Relaxed surfaces of Na4Sn2Si3O12 (R-3c)

Miller indices refer to the conventional cell with roughly a = 9.1 Å, c = 21.9 Å. A slab's termination, or an adsorbate's site, needn't be the most stable one. Unless it was free, the lattice is the bulk crystal's, which may come from another functional.

A (01-12) slab (16 Na, 48 O, 12 Si and 8 Sn atoms), relaxed in r2SCAN with the first 34 atoms held:
84
Lattice="8.9606 0 0 0 9.0702 0 0 0 27.568" pbc="T T F"
O 3.677 1.765 11.527
O 8.157 2.77 11.527
O 0.962 0.926 11.666
O 5.442 3.61 11.666
Sn 2.797 0 11.928
Sn 7.277 4.535 11.928
O 8.885 5.581 12.538
Si 1.518 5.871 12.475
Si 5.998 7.734 12.475
O 4.405 8.024 12.538
O 6.1 6.111 12.58
O 1.62 7.495 12.58
Na 6.338 1.672 12.946
Na 1.857 2.863 12.946
O 2.364 5.185 13.687
O 6.845 8.42 13.687
Na 0.22 0 13.784
Na 4.701 4.535 13.784
O 2.557 0.65 13.881
O 7.037 3.885 13.881
Na 7.544 6.207 14.622
Na 3.064 7.399 14.622
O 4.997 1.046 15.03
O 7.782 1.576 14.988
O 3.301 2.959 14.988
O 0.517 3.489 15.03
Si 3.403 1.336 15.093
Si 7.884 3.199 15.093
Sn 6.605 0 15.64
Sn 2.124 4.535 15.64
O 3.959 5.461 15.902
O 8.44 8.145 15.902
O 1.245 6.3 16.041
O 5.725 7.305 16.041
Na 0.7 7.034 7.001
O 7.451 5.126 7.375
O 2.485 8.273 7.423
Na 5.883 3.784 8.132
Na 1.663 1.007 8.329
O 7.757 7.507 8.64
Si 7.85 5.833 8.717
O 3.327 6.065 8.718
Si 3.336 7.73 8.653
O 4.94 8.108 8.701
O 0.543 5.726 8.986
Sn 2.127 4.607 9.437
Sn 6.573 8.996 9.366
O 8.386 0.922 9.476
O 3.887 3.554 9.461
O 5.698 1.744 9.66
O 1.176 2.821 9.669
O 7.044 5.252 10.028
O 2.636 8.369 10.026
Na 0.308 7.839 10.478
Si 0.16 1.89 10.584
Si 4.664 2.628 10.581
Na 4.748 5.787 10.568
O 6.754 8.353 11.198
O 2.341 5.209 11.262
O 2.58 0.674 16.306
O 7.128 3.818 16.37
Na 0.173 1.252 17.001
Si 4.762 6.425 16.984
Si 0.257 7.164 16.987
Na 4.613 3.304 17.09
O 6.838 0.717 17.541
O 2.285 3.834 17.543
O 8.184 6.279 17.908
O 3.746 7.356 17.899
Sn 2.794 0.072 18.131
O 5.496 5.457 18.093
O 1.034 8.089 18.107
Sn 7.309 4.461 18.202
O 4.379 1.191 18.582
O 1.594 1.53 18.85
Si 6.032 1.298 18.851
O 6.125 2.972 18.928
Si 1.586 3.195 18.915
O 8.942 3.573 18.867
Na 3.258 5.542 19.239
Na 7.999 8.319 19.436
O 2.436 3.738 20.145
O 6.431 0.591 20.193
Na 4.221 2.499 20.567

A (01-12) slab (16 Na, 48 O, 12 Si and 8 Sn atoms), relaxed in r2SCAN with the first 34 atoms held:
84
Lattice="8.9606 0 0 0 9.0702 0 0 0 27.4711" pbc="T T F"
O 8.047 6.3 11.527
O 3.566 7.305 11.527
O 5.332 5.461 11.666
O 0.852 8.145 11.666
Sn 2.687 0 11.928
Sn 7.167 4.535 11.928
O 4.294 1.046 12.538
Si 5.888 1.336 12.475
Si 1.408 3.199 12.475
O 8.775 3.489 12.538
O 1.51 1.576 12.58
O 5.99 2.959 12.58
Na 1.747 6.207 12.946
Na 6.228 7.399 12.946
O 6.735 0.65 13.687
O 2.254 3.885 13.687
Na 0.11 0 13.784
Na 4.591 4.535 13.784
O 6.927 5.185 13.881
O 2.447 8.42 13.881
Na 2.954 1.672 14.622
Na 7.434 2.863 14.622
O 0.406 5.581 15.03
O 3.191 6.111 14.988
O 7.671 7.495 14.988
O 4.887 8.024 15.03
Si 7.773 5.871 15.093
Si 3.293 7.734 15.093
Sn 6.494 0 15.64
Sn 2.014 4.535 15.64
O 8.329 0.926 15.902
O 3.849 3.61 15.902
O 5.615 1.765 16.041
O 1.134 2.77 16.041
Na 0.568 1.444 7.277
Na 5.048 3.091 7.277
O 2.542 0.56 7.425
O 7.023 3.975 7.425
O 4.89 1.126 8.63
Si 3.239 1.298 8.647
O 7.649 1.574 8.589
O 3.168 2.961 8.589
Si 7.719 3.237 8.647
O 0.41 3.409 8.63
Na 7.034 5.946 8.621
Na 2.554 7.66 8.621
Sn 6.44 0.085 9.354
Sn 1.96 4.45 9.354
O 3.707 5.532 9.458
O 8.187 8.074 9.458
O 1.002 6.249 9.625
O 5.482 7.356 9.625
O 2.599 0.681 10.019
O 7.08 3.854 10.019
Si 4.529 6.411 10.591
Si 0.049 7.195 10.591
Na 0.028 1.238 10.724
Na 4.508 3.297 10.724
O 6.646 0.766 11.161
O 2.166 3.769 11.161
O 6.973 5.168 16.289
O 2.493 8.438 16.289
Si 0.158 1.892 17.005
Si 4.639 2.643 17.005
Na 4.492 5.801 17.18
Na 0.012 7.804 17.18
O 2.259 5.319 17.473
O 6.74 8.286 17.473
O 3.632 1.735 17.928
O 8.112 2.8 17.928
O 0.929 0.925 18.082
O 5.41 3.61 18.082
Sn 7.211 4.619 18.156
Sn 2.73 8.986 18.156
O 8.823 5.692 18.475
O 4.343 7.913 18.475
Si 1.465 5.855 18.832
Si 5.946 7.751 18.832
O 6.07 6.092 18.907
O 1.59 7.513 18.907
Na 8.115 0.815 19.633
Na 3.635 3.72 19.633
O 2.001 5.049 20.077
O 6.482 8.556 20.077

A (10-14) slab (24 Na, 72 O, 18 Si and 12 Sn atoms), relaxed in r2SCAN with the first 46 atoms held:
126
Lattice="9.0702 0 0 0 12.75 0 0 0 28.0699" pbc="T T F"
O 3.885 6.28 11.701
O 5.185 12.655 11.701
O 8.42 6.083 11.89
O 0.65 12.458 11.89
O 8.351 3.53 12.017
O 0.719 9.905 12.017
Sn 0 1.656 12.164
Sn 0 8.031 12.164
Na 1.672 5.333 12.384
Na 7.399 11.708 12.384
O 6.111 4.963 12.615
O 2.959 11.338 12.615
Si 7.734 4.856 12.715
Si 1.336 11.231 12.715
O 1.765 2.042 13.05
O 7.305 8.417 13.05
O 3.61 4.038 13.257
O 5.461 10.413 13.257
O 8.024 1.018 13.76
O 1.046 7.393 13.76
Si 2.672 2.955 14.035
Na 5.727 2.955 14.035
Na 4.535 6.143 14.035
Na 3.343 9.33 14.035
Si 6.398 9.33 14.035
Na 4.535 12.518 14.035
O 8.024 4.892 14.31
O 1.046 11.267 14.31
O 3.61 1.872 14.813
O 5.461 8.247 14.813
O 1.765 3.869 15.02
O 7.305 10.244 15.02
Si 7.734 1.054 15.355
Si 1.336 7.429 15.355
O 6.111 0.947 15.455
O 2.959 7.322 15.455
Na 1.672 0.577 15.686
Na 7.399 6.952 15.686
Sn 0 4.254 15.906
Sn 0 10.629 15.906
O 8.351 2.38 16.053
O 0.719 8.755 16.053
O 0.65 6.202 16.18
O 8.42 12.577 16.18
O 5.185 6.005 16.369
O 3.885 12.38 16.369
O 4.037 0.085 7.661
O 4.839 3.788 7.66
O 5.033 6.46 7.661
O 4.231 10.163 7.66
O 2.249 2.46 8.115
O 7.343 4.943 8.089
O 6.821 8.835 8.115
O 1.728 11.318 8.089
Si 5.784 5.064 8.25
Na 2.897 5.517 8.153
Si 3.286 11.439 8.25
Na 6.173 11.892 8.153
Sn 4.159 2.021 8.313
Sn 4.911 8.396 8.313
O 5.69 1.365 9.379
Na 8.8 6.196 9.417
O 3.38 7.74 9.379
Na 0.27 12.571 9.417
Si 1.84 3.092 9.589
Na 7.966 3.363 9.6
O 1.291 4.569 9.552
Si 7.23 9.467 9.589
Na 1.104 9.738 9.6
O 7.779 10.944 9.552
O 5.496 5.083 9.882
O 3.574 11.458 9.882
O 0.91 1.973 10.313
O 3.376 3.017 10.284
O 8.16 8.348 10.313
O 5.695 9.392 10.284
O 7.554 0.961 11.007
Si 5.96 1.167 10.993
O 1.517 7.336 11.007
Si 3.11 7.542 10.993
Na 2.882 0.688 11.362
Sn 4.606 4.261 11.442
Na 6.188 7.063 11.362
Sn 4.464 10.636 11.442
O 5.475 2.462 11.822
O 3.595 8.837 11.822
O 5.475 3.448 16.248
O 3.595 9.823 16.248
Sn 4.606 1.649 16.628
Sn 4.464 8.024 16.628
Na 2.882 5.222 16.708
Na 6.188 11.597 16.708
Si 5.96 4.743 17.077
O 7.554 4.949 17.063
Si 3.11 11.118 17.077
O 1.517 11.324 17.063
O 3.376 2.893 17.786
O 0.91 3.937 17.757
O 5.695 9.268 17.786
O 8.16 10.312 17.757
O 5.496 0.827 18.188
O 3.574 7.202 18.188
O 1.291 1.341 18.518
Na 7.966 2.547 18.47
Si 1.84 2.818 18.48
O 7.779 7.716 18.518
Na 1.104 8.922 18.47
Si 7.23 9.193 18.48
O 5.69 4.545 18.691
Na 0.27 6.089 18.653
O 3.38 10.92 18.691
Na 8.8 12.464 18.653
Si 5.784 0.847 19.82
Sn 4.159 3.889 19.757
Si 3.286 7.222 19.82
Sn 4.911 10.264 19.757
Na 2.897 0.393 19.917
Na 6.173 6.768 19.917
O 7.343 0.967 19.981
O 2.249 3.45 19.955
O 1.728 7.342 19.981
O 6.821 9.825 19.955
O 4.839 2.122 20.41
O 4.037 5.825 20.409
O 4.231 8.497 20.41
O 5.033 12.2 20.409

A (11-26) slab (32 Na, 96 O, 24 Si and 16 Sn atoms), relaxed in r2SCAN with the first 64 atoms held:
168
Lattice="12.75 0 0 6.2975 14.3238 0 0 0 27.8787" pbc="T T F"
Si 7.971 0.386 11.685
Si 16.17 10.489 11.685
O 3.995 4.464 11.826
Na 12.173 5.484 11.776
O 6.548 4.359 11.925
O 11.732 12.12 11.933
O 5.428 6.779 11.959
O 4.411 0.688 12.138
O 7.864 1.959 12.098
O 4.503 9.356 12.131
O 7.858 11.948 12.455
O 18.107 14.107 12.587
O 2.414 2.376 12.911
O 11.803 9.772 12.944
O 15.256 11.043 12.904
O 14.239 4.952 13.083
O 13.12 7.372 13.117
O 14.233 13.935 13.109
O 15.673 7.267 13.216
Na 7.494 6.248 13.266
Si 3.497 1.242 13.357
Si 11.696 11.346 13.357
O 8.789 4.134 13.49
O 6.745 8.607 13.523
Na 9.872 1.879 13.567
Sn 4.797 7.904 13.58
Sn 11.172 7.904 13.58
Na 5.798 10.923 13.567
Si 14.346 6.463 13.686
O 9.298 8.633 13.666
Na 6.685 3.011 13.939
Na 13.06 3.011 13.939
O 10.786 5.95 13.87
O 2.584 0.072 14.009
O 10.37 11.713 14.213
Si 18.071 13.884 14.193
Na 3.497 4.143 14.312
Na 13.869 9.423 14.312
Sn 8.496 12.442 14.298
Sn 14.871 12.442 14.298
O 4.58 1.889 14.389
O 12.923 11.739 14.355
Si 9.872 4.781 14.522
Si 7.971 9.001 14.522
Na 12.173 14.099 14.612
O 16.745 13.079 14.663
O 11.88 1.071 14.795
O 5.434 6.411 14.77
O 6.548 12.974 14.762
O 7.864 10.574 14.934
O 10.955 3.647 14.968
O 4.411 9.304 14.974
O 14.311 6.24 15.291
O 11.809 8.398 15.424
O 8.959 5.334 15.741
O 15.164 10.991 15.748
O 5.505 4.064 15.781
O 7.936 8.227 15.946
O 14.239 13.567 15.92
O 6.822 1.664 15.953
Na 1.197 0.539 16.103
O 9.375 1.558 16.053
Si 5.399 5.637 16.193
Si 16.247 9.857 16.193
O 8.113 2.387 7.261
O 2.951 1.838 7.468
O 6.752 4.79 7.497
O 9.408 4.849 7.524
O 13.119 5.289 7.586
Na 6.256 1.181 7.653
O 3.093 5.264 7.707
Si 8.09 3.822 7.918
Na 13.845 2.828 7.985
Na 7.946 6.823 8.04
Sn 4.876 4.613 8.227
Sn 11.274 4.952 8.247
Si 14.455 5.738 8.585
Na 9.464 1.463 8.92
Si 3.656 1.714 8.854
O 4.992 2.789 8.874
O 11.651 3.177 8.954
O 4.567 0.358 9.117
O 14.47 7.213 9.104
O 8.131 3.581 9.536
O 8.912 7.809 9.701
O 14.288 4.675 9.817
O 5.286 5.677 9.787
O 11.073 6.078 9.771
O 11.647 0.993 10.001
O 2.745 2.124 10.156
O 7.881 10.572 10.246
O 6.672 13.051 10.295
Na 16.18 7.86 10.449
Si 11.675 2.541 10.491
O 9.233 12.932 10.467
Si 9.851 6.899 10.577
O 15.095 9.891 10.655
O 13.016 14.259 10.711
Na 13.309 8.427 10.797
Si 7.873 12.034 10.815
Sn 17.561 13.538 10.832
Sn 11.024 13.623 10.81
O 15.592 14.284 10.803
Na 5.726 2.292 11.011
Na 6.833 8.796 11.023
O 17.031 11.694 11.012
Na 13.886 11.827 10.984
Na 1.335 0.587 11.273
O 10.387 3.031 11.338
Na 9.699 9.746 11.298
O 12.959 2.926 11.402
Sn 2.167 3.685 11.406
Si 5.313 5.297 11.386
O 8.978 5.802 11.399
Sn 8.529 3.872 11.473
O 10.857 7.705 11.57
O 8.824 12.625 16.288
Sn 4.864 2.164 16.434
Na 12.163 5.334 16.389
O 4.376 0.246 16.539
Si 8.058 0.738 16.49
Sn 11.205 2.318 16.471
O 13.186 3.1 16.473
O 3.007 2.993 16.56
Na 10.01 10.623 16.626
O 15.323 8.651 16.822
Na 12.866 11.596 16.835
Na 5.785 8.503 16.93
Sn 8.637 6.727 17.044
Si 11.813 8.338 17.046
O 4.078 6.08 17.077
Sn 14.868 6.789 17.055
Na 6.364 11.921 17.092
O 6.645 6.105 17.157
O 17.308 10.428 17.246
Si 9.8 13.431 17.304
Si 1.718 3.47 17.411
Na 7.411 3.818 17.395
Na 16.243 12.492 17.404
O 10.387 7.586 17.505
O 12.937 7.233 17.618
O 10.646 3.868 17.683
O 11.915 9.78 17.652
O 14.476 5.026 17.902
O 11.848 1.303 18.045
O 8.079 0.396 18.098
O 10.753 12.485 18.132
O 8.532 14.179 18.102
O 5.394 2.518 18.354
O 8.89 5.68 18.686
O 17.918 13.101 18.785
O 1.701 2.794 18.919
Si 9.847 4.389 19.021
Na 4.152 4.725 19.112
Si 11.664 0.256 19.292
O 8.644 3.27 19.32
Na 11.386 6.787 19.502
Sn 2.097 1.015 19.611
Sn 8.489 1.396 19.708
Na 11.762 13.504 19.76
Na 12.324 3.088 19.894
Si 5.242 2.163 19.973
O 10.306 0.777 20.183
O 4.001 0.979 20.171
O 10.884 4.706 20.168
O 13.002 0.698 20.289
O 6.616 1.222 20.396
O 4.928 3.468 20.755

A (0001) slab (16 Na, 48 O, 12 Si and 8 Sn atoms), relaxed in r2SCAN with the first 41 atoms held:
84
Lattice="9.0702 0 0 -4.5351 7.855 0 0 0 30.283" pbc="T T F"
Sn 0 0 11.966
O 5.254 0.995 11.994
O 2.77 2.807 11.994
O 5.581 4.053 11.994
O 7.495 0.159 13.302
Si 5.871 0.304 13.324
O 0.926 1.285 13.302
Na -1.192 2.618 13.324
Si 1.863 2.618 13.324
O 0.926 3.952 13.345
Si 5.871 4.933 13.324
O -1.576 5.078 13.345
Na 2.863 5.514 13.324
O 5.185 6.411 13.302
O 0.65 6.681 13.345
Na -1.672 7.578 13.324
O 5.581 1.184 14.654
O 2.77 2.43 14.654
O 5.254 4.241 14.654
Sn 0 5.237 14.681
Na 0 0 15.142
Sn 4.535 2.618 15.602
O -0.719 3.614 15.629
O 1.765 5.425 15.629
O -1.046 6.671 15.629
O 3.885 1.174 16.938
O 6.111 2.777 16.938
O 3.61 3.903 16.938
Na 6.207 0.277 16.959
O -0.65 1.444 16.981
Na 1.672 2.341 16.959
Si -1.336 2.922 16.959
Si 2.672 5.237 16.959
Na 5.727 5.237 16.959
O 3.61 6.57 16.981
Si -1.336 7.551 16.959
O -2.959 7.696 16.981
Sn 0 0 18.317
O -1.046 3.802 18.289
O 1.765 5.048 18.289
O -0.719 6.86 18.289
Sn 0 0 7.605
Na 4.535 2.618 8.046
O 1.599 0.777 8.475
O 7.598 0.997 8.475
O 4.408 6.082 8.475
O -0.607 3.527 9.331
O 1.784 5.566 9.331
O -1.177 6.618 9.331
Si 2.605 0.121 9.648
Si 7.663 2.196 9.648
Na 1.595 3.122 9.578
Na -2.629 4.913 9.578
Si 3.337 5.539 9.648
Na 1.034 7.675 9.578
O 3.682 1.343 9.7
O 6.067 2.517 9.7
O 3.857 3.995 9.7
Na 0 5.237 10.918
O -0.819 1.565 11.02
O 3.59 6.363 11.02
O -2.77 7.782 11.02
Sn 4.535 2.618 11.084
Sn 0 5.237 19.268
O 7.525 0.2 19.653
O 0.946 1.239 19.653
O 5.135 6.417 19.653
Na 4.535 2.618 19.849
O 0.844 3.912 20.55
O -1.569 5.169 20.55
O 0.726 6.63 20.55
Si 1.242 2.407 20.839
Si -3.071 5.576 20.839
Si 1.83 7.727 20.839
Sn 0 0 21.318
O 5.722 1.249 21.267
O 2.756 2.275 21.267
O 5.128 4.331 21.267
Na 3.601 0.193 21.655
Na 7.103 3.022 21.655
Na 2.902 4.64 21.655
O 0.139 1.843 21.975
O -3.008 6.814 21.975
O 2.87 7.054 21.975
